Relaxed point defects in RbTe2Sc2Sb2Li3 (R3m)

Each is one defect in a periodic cell, named by the atoms that it adds and removes. Nearby atoms may have rearranged, and its site needn't be the most stable one. Unless it was free, the lattice is the bulk crystal's, which may come from another functional.

Te in place of one Sc atom (Li21Rb7Sb14Sc13Te15, charge +1), relaxed in r2SCAN+rVV10:
70
Lattice="-10.9435 3.791 0 -2.1887 11.3729 0 -2.1887 -1.2637 -15.2932" pbc="T T T"
Rb -8.782 2.503 -15.262
Rb -4.389 2.551 -15.261
Rb -6.56 6.325 -15.269
Rb -13.146 10.12 -15.267
Rb -8.725 10.122 -15.265
Rb -4.37 10.078 -15.267
Te -6.576 1.268 -12.711
Te -13.124 5.049 -12.732
Te -8.768 5.056 -12.736
Te -4.374 5.063 -12.71
Te -10.943 8.843 -12.738
Te -6.56 8.843 -12.715
Te -13.136 12.633 -12.688
Sc -10.936 3.803 -11.174
Sc -6.567 3.804 -11.175
Sc -13.116 7.577 -11.183
Sc -8.754 7.581 -11.191
Sc -4.379 7.582 -11.16
Sc -10.935 11.363 -11.171
Sc -6.562 11.378 -11.179
Sb -4.37 2.531 -9.521
Sb -8.752 2.559 -9.483
Sb -10.939 6.321 -9.518
Sb -6.561 6.322 -9.513
Sb -13.104 10.096 -9.485
Sb -8.753 10.115 -9.519
Sb -4.393 10.103 -9.481
Li -13.129 12.635 -8.751
Li -6.564 1.268 -8.748
Li -2.188 1.265 -8.743
Li -8.749 5.082 -8.706
Li -4.372 5.054 -8.743
Li -10.921 8.833 -8.708
Li -6.586 8.838 -8.713
Li -8.748 7.593 -7.764
Li -10.956 3.787 -7.744
Li -6.534 3.777 -7.727
Li -2.207 3.778 -7.736
Li -4.357 7.568 -7.729
Li -10.941 11.393 -7.732
Li -6.564 11.404 -7.731
Li -8.756 2.51 -6.673
Li -4.367 2.528 -6.689
Li -10.96 6.313 -6.71
Li -6.544 6.307 -6.708
Li -13.144 10.103 -6.671
Li -8.754 10.144 -6.713
Li -4.354 10.118 -6.666
Sb -2.189 1.258 -5.884
Sb -4.365 5.046 -5.89
Sb -13.125 12.619 -5.892
Sb -8.749 12.654 -5.893
Sb -8.758 5.06 -5.83
Sb -10.93 8.849 -5.83
Sb -6.574 8.85 -5.838
Sc -6.538 3.749 -4.213
Sc -10.991 3.752 -4.196
Sc -2.232 3.781 -4.205
Te -8.76 7.575 -4.221
Sc -4.325 7.56 -4.203
Sc -10.949 11.428 -4.197
Sc -6.545 11.419 -4.216
Te -4.385 2.545 -2.615
Te -11.052 6.244 -2.613
Te -6.464 6.253 -2.632
Te -2.17 6.318 -2.637
Te -4.393 10.097 -2.642
Te -8.743 10.227 -2.627
Te -10.953 13.912 -2.64
Rb -8.75 7.588 -0.068

Te in place of one Sc atom (Li21Rb7Sb14Sc13Te15, charge -1), loosely relaxed in r2SCAN+rVV10:
70
Lattice="-10.9435 3.791 0 -2.1887 11.3729 0 -2.1887 -1.2637 -15.2932" pbc="T T T"
Rb -13.256 10.188 -15.237
Rb -8.595 10.196 -15.246
Te -8.783 5.047 -12.791
Te -13.111 5.061 -12.779
Te -10.933 8.835 -12.787
Te -6.548 1.266 -12.749
Te -4.389 5.055 -12.724
Te -6.548 8.822 -12.728
Te -13.153 12.63 -12.713
Sc -10.94 3.788 -11.189
Sc -6.582 3.791 -11.193
Sc -13.104 7.57 -11.191
Sc -8.756 7.56 -11.186
Sc -10.93 11.341 -11.202
Sc -6.547 11.37 -11.181
Sc -4.386 7.564 -11.145
Sb -8.754 2.484 -9.598
Sb -4.368 2.522 -9.543
Sb -10.936 6.304 -9.525
Sb -6.568 6.316 -9.509
Sb -13.096 10.067 -9.504
Sb -8.742 10.088 -9.537
Sb -4.393 10.093 -9.497
Li -6.562 1.242 -8.773
Li -8.753 5.001 -8.778
Li -13.133 12.602 -8.754
Li -2.184 1.25 -8.733
Li -4.378 5.039 -8.727
Li -10.9 8.8 -8.671
Li -6.587 8.827 -8.639
Li -2.181 3.749 -7.694
Li -10.923 3.759 -7.718
Li -6.605 3.755 -7.712
Li -4.381 7.541 -7.651
Li -10.93 11.306 -7.722
Li -6.563 11.4 -7.672
Li -8.742 7.509 -7.641
Li -8.76 2.363 -6.801
Li -4.382 2.542 -6.698
Li -13.129 10.067 -6.651
Li -8.732 10.095 -6.695
Li -10.894 6.3 -6.603
Li -6.614 6.294 -6.599
Li -4.386 10.119 -6.633
Sb -8.76 4.812 -6.046
Sb -2.197 1.29 -5.91
Sb -4.385 5.054 -5.911
Sb -13.148 12.578 -5.92
Sb -8.739 12.61 -5.939
Sb -10.906 8.869 -5.805
Sb -6.592 8.859 -5.775
Sc -10.94 3.726 -4.337
Sc -6.634 3.737 -4.333
Sc -2.206 3.826 -4.251
Sc -4.363 7.591 -4.231
Sc -10.885 11.441 -4.158
Sc -6.598 11.466 -4.164
Te -8.812 7.648 -3.977
Te -4.325 2.677 -2.659
Te -11.042 6.216 -2.654
Te -6.506 6.22 -2.665
Te -4.382 10.119 -2.66
Te -11.018 14.006 -2.686
Te -2.158 6.35 -2.643
Te -8.738 10.855 -2.356
Rb -8.756 7.753 -0.227
Rb -6.603 3.691 -0.034
Rb -2.17 3.844 -0.01
Rb -4.398 7.581 -0.03
Rb -2.185 11.353 -0.005

Sb in place of one Li atom (Li20Rb7Sb15Sc14Te14, charge +2), loosely relaxed in r2SCAN+rVV10:
70
Lattice="-10.9435 3.791 0 -2.1887 11.3729 0 -2.1887 -1.2637 -15.2932" pbc="T T T"
Rb -4.37 2.54 -15.284
Te -13.133 12.638 -12.76
Te -6.575 1.223 -12.712
Te -8.742 5.033 -12.734
Te -13.103 5.073 -12.717
Te -4.41 5.072 -12.7
Te -10.975 8.844 -12.727
Te -6.559 8.857 -12.738
Sc -8.752 7.584 -11.279
Sc -4.31 0.026 -11.203
Sc -6.568 3.725 -11.208
Sc -10.914 3.752 -11.218
Sc -13.186 7.617 -11.207
Sc -4.35 7.631 -11.206
Sc -10.993 11.375 -11.214
Sb -10.973 6.298 -9.562
Sb -6.54 6.303 -9.565
Sb -8.751 10.142 -9.576
Sb -8.753 2.492 -9.536
Sb -4.378 2.529 -9.525
Sb -13.165 10.129 -9.537
Sb -4.344 10.136 -9.53
Li -8.754 4.989 -8.814
Li -11.001 8.875 -8.818
Li -6.514 8.877 -8.811
Li -6.557 1.267 -8.703
Li -2.206 1.269 -8.701
Li -4.377 5.043 -8.704
Li -13.132 12.637 -8.718
Li -10.95 3.783 -7.708
Li -6.554 3.778 -7.691
Li -2.204 3.789 -7.695
Sb -8.755 7.58 -7.693
Li -4.361 7.582 -7.7
Li -10.952 11.386 -7.702
Li -6.56 11.382 -7.688
Li -8.764 2.521 -6.713
Li -4.376 2.525 -6.692
Li -13.132 10.121 -6.714
Li -4.357 10.105 -6.713
Li -10.997 6.286 -6.591
Li -6.507 6.288 -6.584
Li -8.753 10.174 -6.59
Sb -2.222 1.236 -5.882
Sb -4.341 5.033 -5.879
Sb -13.131 12.633 -5.886
Sb -8.756 12.673 -5.877
Sb -8.76 5.021 -5.836
Sb -10.971 8.861 -5.844
Sb -6.532 8.865 -5.848
Sc -2.214 3.743 -4.195
Sc -11.018 3.763 -4.198
Sc -6.514 3.79 -4.188
Sc -4.319 7.544 -4.194
Sc -10.939 11.445 -4.191
Sc -6.596 11.414 -4.184
Sc -8.757 7.583 -4.122
Te -2.157 6.3 -2.659
Te -10.945 13.943 -2.655
Te -4.367 2.527 -2.606
Te -10.954 6.309 -2.639
Te -6.538 6.323 -2.638
Te -8.762 10.131 -2.628
Te -4.415 10.087 -2.64
Rb -0.02 0.014 -0.037
Rb -6.556 3.79 -0.016
Rb -8.739 7.579 -0.024
Rb -4.356 7.582 -0.035
Rb -10.969 11.377 -0.031
Rb -6.577 11.354 -0.015

Sb in place of one Li atom (Li20Rb7Sb15Sc14Te14, charge +4), relaxed in r2SCAN+rVV10:
70
Lattice="-10.9435 3.791 0 -2.1887 11.3729 0 -2.1887 -1.2637 -15.2932" pbc="T T T"
Rb -4.412 2.518 -15.257
Rb -6.548 6.343 -15.269
Rb -10.986 6.283 -15.23
Rb -13.068 10.116 -15.226
Rb -8.745 10.127 -15.242
Rb -15.304 13.87 -15.25
Te -4.37 4.964 -12.75
Te -8.673 5.108 -12.755
Te -6.67 1.314 -12.748
Te -13.149 5.016 -12.68
Te -10.939 8.839 -12.687
Te -6.542 8.856 -12.678
Te -13.158 12.652 -12.668
Sc -4.565 0.093 -11.255
Sc -6.562 3.796 -11.161
Sc -10.77 3.912 -11.244
Sc -4.363 7.387 -11.246
Sc -13.112 7.554 -11.18
Sc -8.736 7.609 -11.181
Sc -10.973 11.368 -11.178
Sb -4.379 10.121 -9.916
Sb -4.389 2.495 -9.478
Sb -8.776 2.566 -9.487
Sb -10.921 6.33 -9.483
Sb -6.529 6.32 -9.477
Sb -13.133 10.093 -9.476
Sb -8.765 10.122 -9.471
Li -2.175 1.231 -8.858
Li -6.54 8.864 -8.86
Li -13.171 12.65 -8.864
Li -6.645 1.304 -8.764
Li -4.37 4.975 -8.751
Li -8.693 5.1 -8.739
Li -10.943 8.844 -8.706
Li -10.723 3.921 -7.791
Li -4.376 7.313 -7.791
Li -6.812 11.516 -7.829
Li -6.556 3.788 -7.675
Li -2.193 3.788 -7.73
Li -8.737 7.59 -7.719
Li -10.943 11.375 -7.738
Sb -4.408 10.109 -7.081
Li -10.938 6.337 -6.667
Li -13.117 10.115 -6.654
Li -8.75 2.526 -6.636
Li -4.365 2.526 -6.611
Li -6.573 6.307 -6.633
Li -8.758 10.088 -6.647
Sb -8.774 5.057 -5.85
Sb -4.364 5.063 -5.852
Sb -8.756 12.614 -5.855
Sb -2.162 1.221 -5.803
Sb -10.95 8.84 -5.821
Sb -6.559 8.838 -5.779
Sb -13.182 12.663 -5.821
Sc -6.57 3.793 -4.199
Sc -10.906 3.773 -4.105
Sc -2.242 4.054 -4.09
Sc -8.958 7.416 -4.097
Sc -4.409 7.568 -4.097
Sc -10.689 11.263 -4.089
Sc -6.569 11.402 -4.1
Te -4.357 2.57 -2.666
Te -6.622 6.338 -2.667
Te -10.931 13.834 -2.674
Te -11.085 6.292 -2.622
Te -2.13 6.448 -2.61
Te -8.664 10.001 -2.602
Te -4.382 10.124 -2.608
Rb -6.623 3.822 -0.008

Sb in place of one Li atom (Li20Rb7Sb15Sc14Te14, charge -2), loosely relaxed in r2SCAN+rVV10:
70
Lattice="-10.9435 3.791 0 -2.1887 11.3729 0 -2.1887 -1.2637 -15.2932" pbc="T T T"
Rb -8.7 2.48 -15.269
Rb -13.122 2.564 -15.267
Rb -13.174 10.093 -15.261
Rb -8.787 10.102 -15.275
Rb -4.428 2.549 -15.249
Te -8.558 5.152 -12.911
Te -13.125 5.11 -12.807
Te -10.966 8.842 -12.754
Te -6.555 8.847 -12.814
Te -13.099 12.648 -12.827
Te -6.517 1.176 -12.707
Te -4.366 5.081 -12.708
Sc -10.701 3.949 -11.47
Sc -6.534 3.711 -11.197
Sc -13.146 7.592 -11.186
Sc -8.753 7.621 -11.185
Sc -10.965 11.4 -11.196
Sc -4.408 7.722 -11.081
Sc -6.42 11.188 -11.012
Sb -3.746 10.545 -9.714
Sb -10.902 6.378 -9.559
Sb -8.726 2.501 -9.534
Sb -4.35 2.49 -9.489
Sb -6.73 6.111 -9.531
Sb -13.216 10.115 -9.473
Sb -8.94 10.12 -9.494
Sb -5.933 9.054 -9.048
Li -6.554 1.241 -8.777
Li -4.456 5.017 -8.776
Li -8.882 4.982 -8.652
Li -11.04 8.842 -8.709
Li -2.156 1.396 -8.616
Li -13.089 12.607 -8.648
Li -8.682 7.652 -7.904
Li -6.616 3.743 -7.742
Li -2.273 3.86 -7.697
Li -10.945 11.337 -7.739
Li -4.344 7.401 -7.593
Li -6.682 11.387 -7.643
Li -10.975 3.772 -7.533
Li -4.495 10.032 -6.754
Li -8.79 2.489 -6.683
Li -10.948 6.338 -6.719
Li -6.652 6.307 -6.656
Li -4.4 2.515 -6.643
Li -13.144 10.106 -6.613
Li -8.801 10.057 -6.628
Sb -2.212 1.222 -5.852
Sb -4.432 5.04 -5.854
Sb -8.791 12.609 -5.867
Sb -8.812 5.014 -5.825
Sb -10.993 8.822 -5.835
Sb -13.198 12.632 -5.841
Sb -6.66 8.8 -5.601
Sc -10.977 3.779 -4.176
Sc -6.614 3.769 -4.206
Sc -2.221 3.761 -4.212
Sc -8.812 7.558 -4.155
Sc -4.454 7.566 -4.166
Sc -6.623 11.322 -4.176
Sc -10.982 11.358 -4.214
Te -4.403 2.513 -2.638
Te -11.004 6.309 -2.588
Te -6.602 6.262 -2.577
Te -2.212 6.294 -2.643
Te -8.833 10.126 -2.584
Te -4.393 10.122 -2.599
Te -10.971 13.879 -2.612
Rb -8.756 7.599 -0.002
Rb -4.259 7.623 -0.038

Sb in place of one Li atom (Li20Rb7Sb15Sc14Te14, charge -1, atomic moments summing to 0.6 μB), loosely relaxed in r2SCAN+rVV10:
70
Lattice="-10.9435 3.791 0 -2.1887 11.3729 0 -2.1887 -1.2637 -15.2932" pbc="T T T"
Rb -8.723 2.495 -15.284
Rb -4.404 2.537 -15.271
Rb -13.165 10.103 -15.278
Te -13.112 5.098 -12.756
Te -8.629 5.109 -12.835
Te -6.559 8.844 -12.847
Te -13.13 12.664 -12.789
Te -6.541 1.176 -12.731
Te -4.359 5.066 -12.708
Te -10.954 8.84 -12.729
Sc -10.757 3.923 -11.366
Sc -6.52 3.671 -11.228
Sc -13.139 7.596 -11.185
Sc -8.713 7.621 -11.205
Sc -11.01 11.411 -11.227
Sc -4.438 7.686 -11.135
Sc -6.467 11.231 -11.111
Sb -3.915 10.439 -9.661
Sb -6.691 6.067 -9.563
Sb -10.896 6.369 -9.554
Sb -8.724 2.499 -9.544
Sb -4.35 2.493 -9.511
Sb -13.197 10.125 -9.496
Sb -8.917 10.165 -9.518
Sb -6.166 8.941 -9.12
Li -4.411 5.017 -8.755
Li -6.549 1.273 -8.726
Li -11.01 8.844 -8.707
Li -13.082 12.613 -8.66
Li -2.155 1.39 -8.629
Li -8.865 4.987 -8.639
Li -8.722 7.622 -7.81
Li -6.597 3.759 -7.68
Li -2.24 3.853 -7.676
Li -10.947 11.349 -7.693
Li -10.98 3.778 -7.561
Li -4.333 7.441 -7.568
Li -6.642 11.407 -7.623
Li -8.784 2.5 -6.674
Li -10.949 6.33 -6.702
Li -4.467 10.059 -6.735
Li -4.388 2.524 -6.644
Li -6.627 6.321 -6.636
Li -13.135 10.107 -6.615
Li -8.777 10.077 -6.601
Sb -2.203 1.238 -5.857
Sb -4.416 5.047 -5.864
Sb -10.976 8.828 -5.852
Sb -13.184 12.633 -5.852
Sb -8.781 12.621 -5.867
Sb -8.797 5.026 -5.84
Sb -6.624 8.819 -5.606
Sc -10.97 3.78 -4.179
Sc -6.603 3.778 -4.196
Sc -2.21 3.77 -4.205
Sc -8.793 7.569 -4.159
Sc -4.429 7.57 -4.162
Sc -6.605 11.341 -4.169
Sc -10.971 11.362 -4.207
Te -4.391 2.525 -2.639
Te -10.981 6.316 -2.613
Te -6.595 6.276 -2.591
Te -2.201 6.299 -2.65
Te -8.823 10.126 -2.593
Te -4.382 10.125 -2.605
Te -10.965 13.882 -2.629
Rb -4.296 7.591 -0.059
Rb -10.932 3.834 -0.008
Rb -8.756 7.598 -0.002
Rb -6.605 11.354 -0.026

Rb in place of one Te atom (Li21Rb8Sb14Sc14Te13, charge +3), relaxed in r2SCAN+rVV10:
70
Lattice="-10.9435 3.791 0 -2.1887 11.3729 0 -2.1887 -1.2637 -15.2932" pbc="T T T"
Rb -8.747 2.531 -15.248
Rb -4.364 2.516 -15.239
Rb -10.941 6.358 -15.234
Rb -13.17 10.105 -15.243
Rb -12.886 2.673 -15.094
Rb -6.574 6.057 -15.089
Rb -8.984 10.254 -15.09
Te -6.565 8.848 -12.844
Te -6.567 1.302 -12.659
Te -8.795 5.044 -12.663
Te -4.355 5.042 -12.658
Te -13.135 5.091 -12.673
Te -10.974 8.844 -12.664
Te -13.094 12.619 -12.683
Sc -8.752 7.603 -11.187
Sc -4.361 7.606 -11.189
Sc -6.55 11.36 -11.19
Sc -10.967 3.791 -11.15
Sc -6.565 3.813 -11.147
Sc -13.122 7.592 -11.12
Sc -10.933 11.373 -11.136
Sb -8.78 2.539 -9.489
Sb -4.366 2.506 -9.491
Sb -10.949 6.331 -9.466
Sb -6.548 6.374 -9.528
Sb -13.125 10.148 -9.454
Sb -8.726 10.091 -9.487
Sb -4.387 10.112 -9.491
Li -6.582 1.267 -8.831
Li -8.73 5.076 -8.84
Li -4.382 5.05 -8.83
Li -2.192 1.264 -8.696
Li -6.552 8.849 -8.668
Li -10.943 8.858 -8.716
Li -13.138 12.668 -8.68
Li -10.96 3.842 -7.806
Li -6.566 3.787 -7.779
Li -8.783 7.571 -7.775
Li -4.329 7.603 -7.805
Li -6.576 11.348 -7.813
Li -2.195 3.828 -7.748
Li -10.924 11.372 -7.748
Li -6.486 6.415 -6.755
Li -4.357 2.422 -6.729
Li -8.866 2.565 -6.726
Li -10.978 6.33 -6.658
Li -8.732 10.085 -6.669
Li -4.377 10.118 -6.685
Li -13.124 10.142 -6.643
Sb -4.386 4.915 -5.973
Sb -8.635 5.143 -5.987
Sb -8.887 12.698 -5.971
Sb -10.943 8.851 -5.822
Sb -2.19 1.191 -5.707
Sb -6.5 8.896 -5.7
Sb -13.212 12.676 -5.692
Sc -10.59 4.018 -4.408
Sc -4.391 7.178 -4.395
Sc -6.927 11.577 -4.396
Sc -6.575 3.804 -4.206
Sc -2.164 3.756 -4.194
Sc -8.736 7.645 -4.188
Sc -11.001 11.364 -4.192
Te -4.372 2.471 -2.622
Te -10.949 6.277 -2.612
Te -6.523 6.357 -2.611
Te -2.25 6.363 -2.603
Te -8.703 10.148 -2.597
Te -11.007 13.941 -2.634
Rb -4.347 10.142 -2.411

Rb in place of one Te atom (Li21Rb8Sb14Sc14Te13, charge +2, atomic moments summing to 0.6 μB), relaxed in r2SCAN+rVV10:
70
Lattice="-10.9435 3.791 0 -2.1887 11.3729 0 -2.1887 -1.2637 -15.2932" pbc="T T T"
Rb -8.759 2.533 -15.267
Rb -4.373 2.529 -15.257
Rb -13.166 10.105 -15.259
Rb -10.949 6.357 -15.25
Rb -12.905 2.669 -15.116
Rb -6.579 6.066 -15.109
Rb -8.977 10.252 -15.116
Te -6.562 8.849 -12.861
Te -6.567 1.303 -12.675
Te -8.79 5.043 -12.674
Te -4.353 5.042 -12.669
Te -13.132 5.093 -12.688
Te -10.971 8.844 -12.676
Te -13.093 12.621 -12.693
Sc -10.967 3.792 -11.151
Sc -8.754 7.601 -11.186
Sc -4.361 7.605 -11.188
Sc -6.552 11.366 -11.189
Sc -6.566 3.81 -11.147
Sc -13.123 7.591 -11.123
Sc -10.935 11.375 -11.138
Sb -8.777 2.537 -9.494
Sb -4.361 2.503 -9.498
Sb -10.948 6.328 -9.47
Sb -6.546 6.373 -9.53
Sb -13.122 10.147 -9.461
Sb -8.722 10.089 -9.493
Sb -4.386 10.111 -9.495
Li -6.579 1.266 -8.82
Li -4.378 5.048 -8.823
Li -8.727 5.074 -8.829
Li -2.189 1.26 -8.678
Li -6.549 8.848 -8.654
Li -10.941 8.857 -8.709
Li -13.136 12.666 -8.664
Li -10.953 3.842 -7.78
Li -6.564 3.788 -7.756
Li -8.787 7.57 -7.757
Li -4.328 7.597 -7.782
Li -6.58 11.349 -7.791
Li -2.195 3.832 -7.731
Li -10.924 11.37 -7.727
Li -4.361 2.427 -6.716
Li -8.86 2.568 -6.714
Li -6.493 6.415 -6.741
Li -8.74 10.085 -6.655
Li -4.377 10.119 -6.672
Li -10.981 6.332 -6.646
Li -13.127 10.144 -6.635
Sb -4.381 4.92 -5.987
Sb -8.639 5.143 -5.992
Sb -8.881 12.695 -5.978
Sb -10.948 8.849 -5.834
Sb -2.189 1.192 -5.714
Sb -6.501 8.897 -5.71
Sb -13.203 12.676 -5.713
Sc -10.587 4.018 -4.398
Sc -4.401 7.172 -4.392
Sc -6.925 11.574 -4.402
Sc -6.566 3.811 -4.21
Sc -2.164 3.765 -4.197
Sc -8.741 7.63 -4.194
Sc -10.98 11.372 -4.197
Te -4.366 2.466 -2.612
Te -10.96 6.28 -2.6
Te -6.531 6.367 -2.599
Te -2.255 6.382 -2.604
Te -8.694 10.146 -2.589
Te -11.032 13.927 -2.621
Rb -4.335 10.116 -2.429

Rb in place of one Sb atom (Li21Rb8Sb13Sc14Te14, charge +2), loosely relaxed in r2SCAN+rVV10:
70
Lattice="-10.9435 3.791 0 -2.1887 11.3729 0 -2.1887 -1.2637 -15.2932" pbc="T T T"
Rb -8.853 2.616 -15.256
Rb -10.958 6.329 -15.269
Rb -6.574 6.294 -15.267
Rb -13.009 10.15 -15.251
Rb -8.752 10.125 -15.274
Rb -4.406 9.974 -15.248
Rb -4.379 2.521 -15.131
Te -6.604 1.264 -12.699
Te -13.118 5.028 -12.697
Te -8.752 5.059 -12.679
Te -4.363 5.067 -12.695
Te -10.94 8.842 -12.689
Te -6.579 8.838 -12.697
Te -13.13 12.647 -12.681
Sc -10.932 3.799 -11.174
Sc -6.551 3.784 -11.178
Sc -13.128 7.576 -11.173
Sc -8.758 7.587 -11.189
Sc -4.366 7.58 -11.186
Sc -10.958 11.372 -11.169
Sc -6.575 11.383 -11.193
Sb -8.75 2.526 -9.485
Sb -4.379 2.53 -9.505
Sb -10.943 6.325 -9.502
Sb -6.554 6.329 -9.497
Sb -13.131 10.103 -9.501
Sb -8.755 10.104 -9.495
Sb -4.387 10.119 -9.495
Li -6.567 8.852 -8.944
Li -6.576 1.249 -8.75
Li -8.736 5.053 -8.781
Li -13.137 12.646 -8.762
Li -2.176 1.279 -8.74
Li -4.38 5.035 -8.723
Li -10.959 8.855 -8.721
Li -8.851 7.525 -7.857
Li -6.595 3.698 -7.77
Li -10.848 3.831 -7.811
Li -4.272 7.511 -7.829
Li -11.01 11.424 -7.768
Li -6.555 11.505 -7.824
Li -2.193 3.795 -7.737
Li -6.585 6.156 -6.809
Li -8.88 10.191 -6.799
Li -4.228 10.2 -6.814
Li -4.384 2.618 -6.667
Li -11.001 6.289 -6.674
Li -13.07 10.064 -6.665
Li -8.768 2.505 -6.616
Sb -8.784 5.067 -5.87
Sb -13.164 12.577 -5.855
Sb -8.711 12.635 -5.852
Sb -2.266 1.256 -5.84
Sb -4.365 5.141 -5.836
Sb -10.888 8.805 -5.828
Rb -6.549 8.841 -5.331
Sc -10.984 3.715 -4.22
Sc -2.17 3.787 -4.23
Sc -6.635 3.854 -4.216
Sc -10.875 11.39 -4.215
Sc -9.162 7.316 -3.974
Sc -6.579 11.859 -3.952
Sc -3.94 7.357 -3.941
Te -6.583 6.421 -2.721
Te -4.454 10.044 -2.701
Te -8.664 10.071 -2.717
Te -10.951 13.906 -2.635
Te -4.414 2.811 -2.493
Te -11.156 6.149 -2.478
Te -1.939 6.216 -2.472

Rb in place of one Sb atom (Li21Rb8Sb13Sc14Te14, charge +4), relaxed in r2SCAN+rVV10:
70
Lattice="-10.9435 3.791 0 -2.1887 11.3729 0 -2.1887 -1.2637 -15.2932" pbc="T T T"
Rb -8.879 2.654 -15.244
Rb -10.949 6.333 -15.246
Rb -6.569 6.319 -15.229
Rb -4.447 9.933 -15.217
Rb -8.725 10.11 -15.221
Rb -12.977 10.157 -15.236
Rb -4.377 2.525 -15.112
Te -6.622 1.274 -12.692
Te -13.102 5.024 -12.7
Te -8.747 5.058 -12.677
Te -4.364 5.066 -12.698
Te -10.942 8.852 -12.687
Te -13.12 12.649 -12.666
Te -6.589 8.834 -12.591
Sc -4.382 0.104 -11.221
Sc -10.926 3.805 -11.156
Sc -6.549 3.786 -11.164
Sc -8.846 7.539 -11.196
Sc -4.296 7.531 -11.2
Sc -13.123 7.573 -11.17
Sc -10.957 11.373 -11.153
Li -6.568 8.849 -9.638
Sb -8.746 2.531 -9.465
Sb -4.372 2.545 -9.491
Sb -10.956 6.314 -9.474
Sb -13.119 10.095 -9.478
Sb -6.545 6.32 -9.414
Sb -8.764 10.101 -9.418
Sb -4.385 10.132 -9.439
Li -6.576 1.253 -8.763
Li -8.736 5.054 -8.763
Li -13.14 12.655 -8.789
Li -2.181 1.289 -8.687
Li -4.362 5.03 -8.683
Li -10.97 8.843 -8.68
Li -6.573 11.483 -7.953
Li -8.844 7.528 -7.944
Li -4.271 7.531 -7.939
Li -6.593 3.645 -7.815
Li -10.8 3.838 -7.831
Li -11.065 11.479 -7.829
Li -2.187 3.791 -7.712
Li -6.561 6.017 -6.773
Li -9.031 10.269 -6.781
Li -4.121 10.26 -6.795
Li -4.383 2.611 -6.676
Li -11.008 6.264 -6.664
Li -13.051 10.067 -6.662
Li -8.755 2.521 -6.586
Sb -2.292 1.244 -5.792
Sb -8.794 5.09 -5.816
Sb -4.338 5.138 -5.792
Sb -10.881 8.76 -5.782
Sb -13.16 12.576 -5.828
Sb -8.692 12.648 -5.824
Rb -6.575 8.857 -5.622
Sc -10.996 3.69 -4.173
Sc -2.188 3.778 -4.165
Sc -6.626 3.876 -4.168
Sc -10.84 11.388 -4.167
Sc -9.167 7.314 -3.913
Sc -3.94 7.357 -3.914
Sc -6.597 11.864 -3.906
Te -6.568 6.466 -2.765
Te -8.638 10.052 -2.75
Te -4.505 10.032 -2.75
Te -10.952 13.902 -2.631
Te -1.923 6.207 -2.451
Te -4.415 2.813 -2.439
Te -11.166 6.135 -2.442

Rb in place of one Sb atom (Li21Rb8Sb13Sc14Te14, charge +3, atomic moments summing to 0.6 μB), loosely relaxed in r2SCAN+rVV10:
70
Lattice="-10.9435 3.791 0 -2.1887 11.3729 0 -2.1887 -1.2637 -15.2932" pbc="T T T"
Rb -8.868 2.64 -15.261
Rb -10.952 6.333 -15.273
Rb -6.571 6.317 -15.251
Rb -4.44 9.949 -15.226
Rb -8.731 10.112 -15.247
Rb -12.989 10.154 -15.25
Rb -4.379 2.52 -15.134
Te -6.614 1.268 -12.686
Te -13.106 5.03 -12.694
Te -8.749 5.057 -12.668
Te -4.361 5.062 -12.691
Te -10.942 8.846 -12.683
Te -13.12 12.646 -12.67
Te -6.584 8.837 -12.596
Sc -4.382 0.09 -11.21
Sc -10.927 3.802 -11.159
Sc -6.55 3.786 -11.164
Sc -8.83 7.546 -11.195
Sc -4.301 7.534 -11.198
Sc -13.124 7.574 -11.165
Sc -10.959 11.374 -11.155
Li -6.568 8.849 -9.559
Sb -8.748 2.528 -9.475
Sb -4.374 2.541 -9.495
Sb -10.952 6.319 -9.484
Sb -13.123 10.096 -9.486
Sb -4.376 10.134 -9.457
Sb -6.549 6.308 -9.442
Sb -8.772 10.109 -9.443
Li -8.739 5.052 -8.757
Li -13.136 12.65 -8.769
Li -6.575 1.256 -8.743
Li -2.179 1.289 -8.687
Li -4.367 5.03 -8.678
Li -10.968 8.846 -8.676
Li -8.823 7.538 -7.917
Li -4.29 7.537 -7.911
Li -6.57 11.466 -7.916
Li -6.598 3.666 -7.782
Li -10.815 3.834 -7.812
Li -11.045 11.459 -7.796
Li -2.19 3.794 -7.695
Li -6.572 6.067 -6.769
Li -8.98 10.24 -6.771
Li -4.157 10.247 -6.79
Li -4.384 2.605 -6.668
Li -10.997 6.281 -6.664
Li -13.069 10.07 -6.658
Li -8.762 2.51 -6.589
Sb -2.274 1.26 -5.813
Sb -8.794 5.068 -5.845
Sb -4.348 5.132 -5.812
Sb -10.897 8.784 -5.801
Sb -13.161 12.575 -5.841
Sb -8.703 12.647 -5.835
Rb -6.558 8.856 -5.541
Sc -10.99 3.708 -4.193
Sc -2.175 3.778 -4.186
Sc -6.629 3.859 -4.189
Sc -10.867 11.389 -4.191
Sc -9.158 7.314 -3.952
Sc -3.946 7.36 -3.93
Sc -6.583 11.858 -3.926
Te -6.575 6.45 -2.741
Te -4.483 10.036 -2.721
Te -8.642 10.06 -2.741
Te -10.957 13.904 -2.626
Te -4.412 2.806 -2.462
Te -1.939 6.216 -2.453
Te -11.157 6.138 -2.448
